CuPd4O8 (R3m)

This crystal was derived from Ni5O8 (F-43m; itself a constructed crystal) by replacing Ni by Cu, then replacing 80% of the Cu by Pd in an ordered pattern.

How was it computed?
PBEsol: plane-wave DFT (our DFT code), gave the structure
MACE-MPA-0: machine-learned potential, relaxed for itself

Computing times, on virtual CPUs of a shared AMD EPYC server
Method | k-points | One run
PBEsol (our DFT code) | 6×6×6 | 1.8 min on 1 CPU
r2SCAN (our DFT code) | 6×6×6 | 98 s on 1 CPU
MACE-MPA-0 | n/a | under 1 s on 1 CPU
PBEsol+DMFT (w2dynamics) | 6×6×6 | not given
One run is the wall time to compute the 13-atom cell from scratch, at fixed geometry with those k-points, plus any analysis of its bands, orbitals and charges, which differs between methods. DMFT's k-points and times are for primitive cells, which can have fewer atoms, and one run covers its bands and all the iterations of its loop.

PBEsol often misses the gap of magnetic compounds like this one. The spins were started parallel, and another order may lie lower.

What does the calculation predict?
Formation energy (eV/atom): PBEsol gives −0.344, MACE-MPA-0 gives −0.437
Spin moment per atom (μB): PBEsol gives 0.02
Volume per atom (Å³): PBEsol gives 12.19, MACE-MPA-0 gives 12.86
Bulk modulus (GPa): PBEsol gives 125, MACE-MPA-0 gives 106

It has no band gap in PBEsol, and the states at the Fermi level are mainly O p and Pd d. The hybrid HSE06 in our DFT code has no result, as its electronic state failed the program's own checks. The hybrid HSE06 in the program VASP has no result, as it failed a test of convergence. Dynamical mean-field theory (PBEsol+DMFT in w2dynamics; U = 9.4 eV and J = 0.98 eV on Cu d; U = 5.2 eV and J = 0.7 eV on Pd d; a static U of 8 eV on O p) describes the paramagnet at 600 K. Such results depend on U and J, and a gap is typically 0.6 eV off. The paramagnet is an insulator, whose states are 63% Pd and Cu d just below the gap and 65% just above. It has a gap of about 0.5 eV and unscreened d moments of up to 1.7 μB. These are doubtful, since the loop parted the Pd sites' d counts by 0.3 electrons, which may be an artefact of its fixed density.

What is known of its stability?
At 0 K, PBEsol finds no imaginary vibration at the zone centre, though r2SCAN in our DFT code finds it unstable, with imaginary vibration at the zone centre (down to 255i cm⁻¹).

Where are the atoms?
The crystal is trigonal (R3m). Its primitive cell in fractional coordinates:
a, b, c = 6.052, 6.052, 6.052 Å; α, β, γ = 60.5°, 60.5°, 60.5°
O 0.8574 0.421 0.8574
O 0.8574 0.8574 0.421
O 0.8602 0.8602 0.8602
O 0.421 0.8574 0.8574
O 0.3911 0.8225 0.3911
O 0.3911 0.3911 0.8225
O 0.3913 0.3913 0.3913
O 0.8225 0.3911 0.3911
Pd 0.0083 0.0083 0.0083
Pd 0.6239 0.1279 0.6239
Pd 0.6239 0.6239 0.1279
Pd 0.1279 0.6239 0.6239
Cu 0.6239 0.6239 0.6239